Relaxed structures: I41md TaP(101) on Cm B4C(010)

4 cells of TaP(101) on 2 of B4C(010), with [13-1] along [101]; the film is strained by +0.7% and −2.2% in the plane and +0.7% along its normal. The learned potential PET-MAD placed the film on the substrate, for up to three pairs of terminations. DFT then relaxed up to 6 Å on each side of the interface, with the rest of the substrate held and the rest of the film rigid, and the same atoms of each slab alone.

The strained slab of I41md TaP(101) alone (32 P and 32 Ta atoms), relaxed in r2SCAN+rVV10:
64
Lattice="0.8306 7.6664 0 -10.0826 0 0 0 0 25.6" pbc="T T F"
P -5.526 0.786 6.813
P -2.798 2.703 6.813
P -0.069 4.619 6.814
P -7.424 6.535 6.814
Ta -3.174 0.346 7.436
Ta -0.445 2.262 7.436
Ta -7.799 4.178 7.435
Ta -5.071 6.095 7.436
Ta -7.646 0.919 8.13
Ta -4.917 2.836 8.13
Ta -2.189 4.752 8.13
Ta 0.539 6.669 8.13
P -1.529 0.889 9.184
P -8.884 2.806 9.184
P -6.155 4.722 9.184
P -3.427 6.639 9.184
P -6.048 1.556 9.982
P -3.32 3.473 9.982
P -0.592 5.389 9.982
P -7.946 7.306 9.982
Ta -3.665 1.039 10.516
Ta -0.937 2.955 10.516
Ta -8.291 4.872 10.517
Ta -5.563 6.789 10.516
Ta -8.176 1.703 11.311
Ta -5.448 3.62 11.311
Ta -2.719 5.537 11.311
Ta 0.009 7.453 11.311
P -2.075 1.663 12.395
P -9.429 3.58 12.395
P -6.701 5.497 12.395
P -3.972 7.413 12.395
P -9.301 0.402 13.18
P -6.572 2.318 13.18
P -3.844 4.235 13.18
P -1.116 6.152 13.18
Ta -4.195 1.808 13.721
Ta -1.467 3.725 13.721
Ta -8.821 5.641 13.721
Ta -6.093 7.558 13.721
Ta -1.332 0.534 14.519
Ta -8.686 2.45 14.519
Ta -5.958 4.367 14.519
Ta -3.229 6.284 14.519
P -5.329 0.518 15.54
P -2.601 2.435 15.54
P 0.128 4.351 15.54
P -7.227 6.268 15.54
P -9.821 1.164 16.444
P -7.093 3.081 16.444
P -4.364 4.997 16.444
P -1.636 6.914 16.444
Ta -7.415 0.609 16.951
Ta -4.686 2.526 16.951
Ta -1.958 4.442 16.951
Ta -9.312 6.359 16.951
Ta -1.924 1.401 17.576
Ta -9.279 3.318 17.576
Ta -6.55 5.234 17.576
Ta -3.822 7.151 17.576
P -5.786 1.179 18.812
P -3.058 3.095 18.812
P -0.33 5.012 18.812
P -7.684 6.928 18.812

The interface (144 B, 36 C, 32 P and 32 Ta atoms), relaxed in r2SCAN+rVV10:
244
Lattice="0.8306 7.6664 0 -10.0826 0 0 0 0 43.2" pbc="T T F"
B -7.078 4.873 7.066
B -2.037 4.873 7.066
B -5.673 5.702 7.058
B -0.632 5.702 7.058
B -5.674 4.168 7.592
B -0.633 4.168 7.592
B -7.071 6.408 7.602
B -2.03 6.408 7.602
B -6.783 1.477 8.12
B -1.742 1.477 8.12
B -7.187 3.764 8.368
B -2.145 3.764 8.368
C -8.024 5.303 8.398
B -4.579 5.272 8.378
C -2.983 5.303 8.398
B 0.462 5.272 8.378
B -5.524 6.823 8.354
B -0.483 6.823 8.354
C -5.774 0.559 8.48
C -0.733 0.559 8.48
C -7.809 2.388 8.472
C -2.768 2.388 8.472
B -5.618 4.009 9.314
B -0.577 4.009 9.314
B -7.111 6.585 9.311
B -2.07 6.585 9.311
B -5 1.019 9.728
B 0.041 1.019 9.728
B -8.55 1.908 9.736
B -3.508 1.908 9.736
B -7.123 4.847 9.817
B -2.081 4.847 9.817
B -5.606 5.761 9.801
B -0.565 5.761 9.801
B -8.56 0.198 10.279
B -3.519 0.198 10.279
B -5.004 2.723 10.286
B 0.037 2.723 10.286
B -5.045 0.007 11.175
B -0.004 0.007 11.175
B -7.541 1.413 11.178
B -2.5 1.413 11.178
C -5.901 1.499 11.183
C -0.86 1.499 11.183
B -8.512 2.926 11.171
B -3.47 2.926 11.171
C -7.828 4.381 11.178
C -2.786 4.381 11.178
B -8.908 5.317 11.222
B -3.866 5.317 11.222
C -4.94 6.261 11.171
C 0.101 6.261 11.171
B -8.553 0.189 12.084
B -3.511 0.189 12.084
B -5.011 2.734 12.075
B 0.03 2.734 12.075
B -7.108 4.849 12.534
B -2.067 4.849 12.534
B -5.611 5.756 12.548
B -0.57 5.756 12.548
B -5.003 1.016 12.611
B 0.039 1.016 12.611
B -8.547 1.923 12.598
B -3.506 1.923 12.598
B -5.617 4.022 13.062
B -0.575 4.022 13.062
B -7.117 6.567 13.071
B -2.075 6.567 13.071
C -5.735 0.557 13.971
C -0.693 0.557 13.971
B -6.824 1.486 13.971
B -1.782 1.486 13.971
C -7.887 2.435 13.971
C -2.846 2.435 13.971
B -7.147 3.832 13.971
B -2.106 3.832 13.971
C -8.003 5.339 13.971
B -4.614 5.252 13.971
C -2.962 5.339 13.971
B 0.427 5.252 13.971
B -5.578 6.772 13.971
B -0.537 6.772 13.971
B -5.617 4.022 14.879
B -0.575 4.022 14.879
B -7.117 6.567 14.871
B -2.075 6.567 14.871
B -5.003 1.016 15.33
B 0.039 1.016 15.33
B -8.547 1.923 15.344
B -3.506 1.923 15.344
B -7.108 4.849 15.407
B -2.067 4.849 15.407
B -5.611 5.756 15.393
B -0.57 5.756 15.393
B -8.553 0.189 15.858
B -3.511 0.189 15.858
B -5.011 2.734 15.866
B 0.03 2.734 15.866
B -7.55 1.418 16.767
B -2.509 1.418 16.767
C -5.897 1.506 16.767
C -0.856 1.506 16.767
B -8.514 2.938 16.767
B -3.473 2.938 16.767
C -7.84 4.39 16.767
C -2.799 4.39 16.767
B -8.929 5.319 16.767
B -3.888 5.319 16.767
C -4.951 6.268 16.767
C 0.09 6.268 16.767
B -4.211 7.665 16.767
B 0.83 7.665 16.767
B -8.553 0.189 17.675
B -3.511 0.189 17.675
B -5.011 2.734 17.667
B 0.03 2.734 17.667
B -7.108 4.849 18.126
B -2.067 4.849 18.126
B -5.611 5.756 18.14
B -0.57 5.756 18.14
B -5.003 1.016 18.203
B 0.039 1.016 18.203
B -8.547 1.923 18.189
B -3.506 1.923 18.189
B -5.617 4.022 18.654
B -0.575 4.022 18.654
B -7.117 6.567 18.662
B -2.075 6.567 18.662
C -5.753 0.546 19.535
C -0.713 0.56 19.536
B -6.838 1.485 19.534
B -1.805 1.493 19.522
C -2.855 2.462 19.538
C -7.898 2.443 19.565
B -7.172 3.853 19.569
B -2.116 3.857 19.562
B -4.613 5.248 19.573
B 0.432 5.25 19.575
C -8.005 5.344 19.568
C -2.958 5.35 19.555
B -5.574 6.75 19.585
B -0.521 6.758 19.568
B -5.676 4.02 20.458
B -0.617 4.022 20.479
B -7.08 6.561 20.491
B -2.018 6.586 20.456
B -5.021 0.987 20.877
B 0.008 1.015 20.884
B -8.581 1.93 20.917
B -3.566 1.975 20.864
B -2.108 4.903 21.028
B -7.156 4.874 21.06
B -5.545 5.684 21.074
B -0.513 5.704 21.056
B -8.566 0.187 21.409
B -3.467 0.223 21.369
B -5.106 2.742 21.397
B -0.013 2.737 21.433
C -5.949 1.521 22.247
B -2.543 1.502 22.238
B -3.609 3.096 22.236
C -3.025 4.562 22.248
B -7.58 1.428 22.319
C -0.919 1.516 22.281
B -8.562 2.973 22.348
C -8.016 4.447 22.312
C -4.638 6.02 22.348
C 0.347 6.099 22.326
B -4.059 7.484 22.258
B -9.246 7.576 22.263
B -8.62 0.228 23.185
B -3.467 0.289 23.177
B -5.095 2.7 23.221
B -0.018 2.707 23.236
B -8.796 5.289 23.337
B -3.59 5.457 23.333
B -5.012 0.999 23.522
B -3.549 1.947 23.571
B -0.139 0.957 23.673
B -8.623 1.859 23.736
P -0.158 4.368 24.457
P -7.51 6.54 24.583
P -5.845 0.517 25.048
P -2.719 2.745 24.978
P -5.69 3.627 25.117
P -3.051 5.713 25.237
P -1.011 0.064 25.276
P -8.324 1.934 25.608
Ta -3.468 0.477 25.953
Ta -8.093 4.359 25.963
Ta -5.418 6.054 25.993
Ta -0.647 2.383 26.107
Ta -0.904 5.578 26.618
Ta -8.246 7.492 26.832
Ta -6.281 1.839 26.927
Ta -3.673 3.699 26.853
P -2.382 1.796 27.88
P 0.378 3.791 27.866
P -6.992 5.619 27.851
P -4.231 7.546 27.86
P -2.461 4.999 28.612
P 0.224 6.9 28.612
P -7.947 1.155 28.676
P -5.209 3.112 28.743
Ta -0.243 1.68 29.192
Ta -7.596 3.595 29.213
Ta -4.853 5.522 29.204
Ta -2.123 7.405 29.197
Ta -5.812 1.014 29.996
Ta -3.084 2.93 29.996
Ta -0.356 4.847 29.996
Ta -7.71 6.763 29.996
P -1.826 1.058 31.072
P -9.181 2.974 31.072
P -6.452 4.891 31.072
P -3.724 6.808 31.072
P -7.372 0.344 31.866
P -4.643 2.26 31.866
P -1.915 4.177 31.866
P -9.269 6.094 31.866
Ta -9.765 0.878 32.35
Ta -7.037 2.795 32.35
Ta -4.309 4.711 32.35
Ta -1.58 6.628 32.35
Ta -5.276 0.236 33.241
Ta -2.547 2.153 33.241
Ta 0.181 4.069 33.241
Ta -7.173 5.986 33.241
P -1.258 0.222 34.144
P -8.613 2.139 34.144
P -5.884 4.055 34.144
P -3.156 5.972 34.144
P -4.138 1.52 35.235
P -1.409 3.437 35.235
P -8.764 5.353 35.235
P -6.035 7.27 35.235
Ta -9.302 0.21 35.542
Ta -6.574 2.126 35.542
Ta -3.846 4.043 35.542
Ta -1.117 5.96 35.542
Ta -1.86 1.152 36.214
Ta -9.214 3.069 36.214
Ta -6.486 4.985 36.214
Ta -3.757 6.902 36.214

The strained slab of I41md TaP(101) alone (32 P and 32 Ta atoms), relaxed in r2SCAN+rVV10:
64
Lattice="0.8306 7.6664 0 -10.0826 0 0 0 0 25.6" pbc="T T F"
P -5.677 0.76 7.038
P -2.948 2.676 7.038
P -0.22 4.593 7.038
P -7.574 6.509 7.038
P -1.123 0.037 7.779
P -8.477 1.954 7.78
P -5.749 3.87 7.78
P -3.021 5.787 7.78
Ta -3.511 0.572 8.325
Ta -0.783 2.488 8.325
Ta -8.137 4.405 8.325
Ta -5.409 6.322 8.325
Ta -6.365 1.824 9.098
Ta -3.637 3.74 9.098
Ta -0.909 5.657 9.098
Ta -8.263 7.574 9.098
P -2.38 1.857 10.202
P 0.348 3.774 10.202
P -7.006 5.69 10.202
P -4.278 7.607 10.202
P -7.955 1.195 11.011
P -5.226 3.111 11.011
P -2.498 5.028 11.011
P 0.23 6.944 11.011
Ta -0.253 1.71 11.561
Ta -7.608 3.627 11.561
Ta -4.879 5.543 11.561
Ta -2.151 7.46 11.561
Ta -5.833 1.053 12.351
Ta -3.105 2.969 12.351
Ta -0.377 4.886 12.351
Ta -7.731 6.803 12.351
P -1.847 1.097 13.427
P -9.201 3.014 13.427
P -6.473 4.93 13.427
P -3.745 6.847 13.427
P -7.393 0.383 14.221
P -4.664 2.299 14.221
P -1.936 4.216 14.221
P -9.29 6.133 14.221
Ta -9.786 0.917 14.705
Ta -7.058 2.834 14.705
Ta -4.33 4.75 14.705
Ta -1.601 6.667 14.705
Ta -5.297 0.275 15.596
Ta -2.568 2.192 15.596
Ta 0.16 4.108 15.596
Ta -7.194 6.025 15.596
P -1.279 0.261 16.499
P -8.634 2.178 16.499
P -5.905 4.094 16.499
P -3.177 6.011 16.499
P -4.159 1.559 17.59
P -1.431 3.475 17.59
P -8.785 5.392 17.59
P -6.056 7.309 17.59
Ta -9.323 0.249 17.898
Ta -6.595 2.165 17.898
Ta -3.867 4.082 17.898
Ta -1.138 5.998 17.898
Ta -1.881 1.191 18.569
Ta -9.235 3.108 18.569
Ta -6.507 5.024 18.569
Ta -3.778 6.941 18.569

The interface (144 B, 36 C, 32 P and 32 Ta atoms), relaxed in r2SCAN+rVV10:
244
Lattice="0.8306 7.6664 0 -10.0826 0 0 0 0 43.2" pbc="T T F"
B -8.148 0.155 6.73
B -3.107 0.155 6.73
B -8.437 1.666 6.979
B -3.396 1.666 6.979
B -9.61 0.518 7.359
B -4.569 0.518 7.359
B -7.136 6.344 7.472
B -2.095 6.344 7.472
B -7.037 1.214 7.823
B -1.996 1.214 7.823
C -7.85 2.494 8.124
C -2.809 2.494 8.124
C -5.767 0.466 8.215
C -0.726 0.466 8.215
B -7.181 3.897 8.279
B -2.14 3.897 8.279
C -8.033 5.29 8.276
C -2.992 5.29 8.276
B -5.606 6.657 8.268
B -0.565 6.657 8.268
B -4.647 5.214 8.389
B 0.395 5.214 8.389
B -5.651 4.025 9.152
B -0.61 4.025 9.152
B -7.118 6.535 9.224
B -2.076 6.535 9.224
B -5.028 1.012 9.573
B 0.013 1.012 9.573
B -8.519 1.953 9.563
B -3.478 1.953 9.563
B -7.12 4.85 9.732
B -2.079 4.85 9.732
B -5.651 5.741 9.74
B -0.61 5.741 9.74
B -8.549 0.205 10.111
B -3.508 0.205 10.111
B -5.026 2.73 10.094
B 0.015 2.73 10.094
B -5.047 0.014 11.02
B -0.006 0.014 11.02
B -7.539 1.423 11
B -2.498 1.423 11
C -5.902 1.492 11
C -0.86 1.492 11
B -8.513 2.927 11.016
B -3.472 2.927 11.016
C -4.933 6.282 11.049
C 0.108 6.282 11.049
C -7.85 4.367 11.058
C -2.809 4.367 11.058
B -8.925 5.31 11.06
B -3.884 5.31 11.06
B -8.553 0.189 11.927
B -3.511 0.189 11.927
B -5.011 2.734 11.918
B 0.03 2.734 11.918
B -8.547 1.923 12.441
B -3.506 1.923 12.441
B -7.108 4.849 12.377
B -2.067 4.849 12.377
B -5.611 5.756 12.391
B -0.57 5.756 12.391
B -5.003 1.016 12.455
B 0.039 1.016 12.455
B -5.617 4.022 12.905
B -0.575 4.022 12.905
B -7.117 6.567 12.914
B -2.075 6.567 12.914
C -5.735 0.557 13.814
C -0.693 0.557 13.814
B -6.824 1.486 13.814
B -1.782 1.486 13.814
C -7.887 2.435 13.814
C -2.846 2.435 13.814
B -7.147 3.832 13.814
B -2.106 3.832 13.814
C -8.003 5.339 13.814
B -4.614 5.252 13.814
C -2.962 5.339 13.814
B 0.427 5.252 13.814
B -5.578 6.772 13.814
B -0.537 6.772 13.814
B -5.617 4.022 14.723
B -0.575 4.022 14.723
B -7.117 6.567 14.714
B -2.075 6.567 14.714
B -5.003 1.016 15.173
B 0.039 1.016 15.173
B -8.547 1.923 15.187
B -3.506 1.923 15.187
B -5.611 5.756 15.237
B -0.57 5.756 15.237
B -7.108 4.849 15.25
B -2.067 4.849 15.25
B -8.553 0.189 15.701
B -3.511 0.189 15.701
B -5.011 2.734 15.71
B 0.03 2.734 15.71
B -7.55 1.418 16.61
B -2.509 1.418 16.61
C -5.897 1.506 16.61
C -0.856 1.506 16.61
B -8.514 2.938 16.61
B -3.473 2.938 16.61
C -7.84 4.39 16.61
C -2.799 4.39 16.61
B -8.929 5.319 16.61
B -3.888 5.319 16.61
C -4.951 6.268 16.61
C 0.09 6.268 16.61
B -4.211 7.665 16.61
B 0.83 7.665 16.61
B -8.553 0.189 17.518
B -3.511 0.189 17.518
B -5.011 2.734 17.51
B 0.03 2.734 17.51
B -5.003 1.016 18.046
B 0.039 1.016 18.046
B -8.547 1.923 18.032
B -3.506 1.923 18.032
B -7.108 4.849 17.969
B -2.067 4.849 17.969
B -5.611 5.756 17.983
B -0.57 5.756 17.983
B -5.617 4.022 18.497
B -0.575 4.022 18.497
B -7.117 6.567 18.505
B -2.075 6.567 18.505
C -5.758 0.544 19.363
C -0.667 0.545 19.419
B -6.846 1.474 19.399
B -1.772 1.464 19.434
C -7.891 2.44 19.428
C -2.829 2.428 19.396
B -7.159 3.844 19.419
B -2.098 3.823 19.385
C -8.007 5.348 19.425
B -4.612 5.257 19.414
C -2.957 5.337 19.384
B 0.431 5.255 19.396
B -5.589 6.768 19.417
B -0.536 6.77 19.393
B -5.633 4.034 20.306
B -0.562 4.037 20.296
B -2.07 6.568 20.308
B -7.132 6.583 20.351
B -5.005 0.992 20.688
B -3.563 1.91 20.721
B 0.047 0.957 20.814
B -8.542 1.928 20.82
B -2.083 4.848 20.784
B -0.537 5.755 20.795
B -7.12 4.865 20.872
B -5.603 5.769 20.868
B -5.05 2.714 21.226
B 0.011 2.716 21.25
B -3.549 0.197 21.266
B -8.554 0.197 21.385
C -5.906 1.417 22.109
B -2.566 1.451 22.099
C -0.959 1.562 22.082
C -2.878 4.342 22.085
C 0.121 6.236 22.128
B -5.061 0.058 22.163
B -7.507 1.341 22.17
B -3.577 2.889 22.18
B -3.896 5.344 22.228
B -8.552 2.936 22.251
C -7.78 4.382 22.267
C -4.962 6.303 22.328
B -0.136 0.041 22.392
B -8.872 5.407 22.82
B -5.284 2.785 22.925
B -0.124 2.561 22.978
B -1.917 4.533 23.273
B -0.552 5.52 23.314
B -6.605 3.853 23.357
B -5.688 5.938 23.734
B -7.46 5.266 23.822
B -0.575 3.785 23.966
P -7.568 2.119 24.297
P -0.161 0.257 24.422
P -4.81 4.043 24.633
P -1.927 5.968 24.704
Ta -4.941 1.62 25.002
Ta -7.025 7.302 25.005
Ta -2.41 3.615 25.335
Ta 0.465 5.448 25.273
Ta -9.718 2.394 25.696
Ta -2.262 0.441 25.869
Ta -6.95 4.158 25.854
Ta -4.269 6.093 25.864
P -6.272 0.367 26.83
P -3.587 2.222 26.997
P -0.77 4.187 27.046
P -8.046 6.139 26.99
P -0.647 1.036 27.688
P -8.062 2.901 27.674
P -5.314 4.829 27.737
P -2.569 6.755 27.697
Ta -8.35 0.506 28.296
Ta -5.688 2.39 28.286
Ta -2.936 4.319 28.304
Ta -0.17 6.276 28.301
Ta -4.705 6.899 29.042
Ta -2.796 1.124 29.07
Ta -0.063 3.051 29.106
Ta -7.425 4.964 29.084
P -6.778 1.102 30.158
P -4.05 3.019 30.158
P -1.322 4.935 30.158
P -8.676 6.852 30.158
P -1.193 1.757 30.943
P -8.548 3.674 30.943
P -5.819 5.59 30.943
P -3.091 7.507 30.943
Ta -8.899 1.247 31.484
Ta -6.17 3.163 31.484
Ta -3.442 5.08 31.484
Ta -0.714 6.996 31.484
Ta -3.307 1.889 32.282
Ta -0.579 3.806 32.282
Ta -7.933 5.722 32.282
Ta -5.205 7.639 32.282
P -7.304 1.873 33.303
P -4.576 3.79 33.303
P -1.848 5.707 33.303
P -9.202 7.623 33.303
P -4.442 0.603 34.207
P -1.714 2.519 34.207
P -9.068 4.436 34.207
P -6.34 6.353 34.207
Ta -2.036 0.048 34.715
Ta -9.39 1.964 34.715
Ta -6.662 3.881 34.715
Ta -3.933 5.798 34.715
Ta -6.628 0.84 35.339
Ta -3.9 2.756 35.339
Ta -1.171 4.673 35.339
Ta -8.526 6.589 35.339
P -0.407 0.617 36.575
P -7.762 2.534 36.575
P -5.033 4.45 36.575
P -2.305 6.367 36.575
